Relaxed crystal structures

K2LiYSb2 (P-4m2), relaxed in r2SCAN:
{"group": "P-4m2", "cell": {"a": 4.982, "c": 8.283}, "sites": [["Y", "1a", 0, 0, 0], ["Li", "1b", 0.5, 0.5, 0], ["Sb", "2g", 0, 0.5, 0.2013], ["K", "2g", 0, 0.5, 0.6407]]}

Cs2LiYSb2 (P-4m2), relaxed in r2SCAN:
{"group": "P-4m2", "cell": {"a": 5.126, "c": 8.919}, "sites": [["Y", "1a", 0, 0, 0], ["Li", "1b", 0.5, 0.5, 0], ["Sb", "2g", 0, 0.5, 0.1787], ["Cs", "2g", 0, 0.5, 0.6389]]}

Rb2LiYSb2 (P-4m2), relaxed in r2SCAN:
{"group": "P-4m2", "cell": {"a": 5.063, "c": 8.536}, "sites": [["Y", "1a", 0, 0, 0], ["Li", "1b", 0.5, 0.5, 0], ["Sb", "2g", 0, 0.5, 0.1905], ["Rb", "2g", 0, 0.5, 0.6413]]}

Cs2LiYSb2 (Ibam), relaxed in r2SCAN:
{"group": "Ibam", "cell": {"a": 17.369, "b": 7.392, "c": 7.501}, "sites": [["Y", "4a", 0, 0, 0.25], ["Li", "4b", 0.5, 0, 0.25], ["Cs", "8j", 0.3212, 0.219, 0], ["Sb", "8j", 0.0884, 0.2445, 0]]}

Cs2LiYSb2 (P42/nmc), relaxed in r2SCAN:
{"group": "P4_2/nmc", "origin": 1, "cell": {"a": 5.126, "c": 17.832}, "sites": [["Y", "2a", 0, 0, 0], ["Li", "2b", 0, 0, 0.5], ["Sb", "4d", 0, 0.5, 0.0894], ["Cs", "4d", 0, 0.5, 0.3194]]}
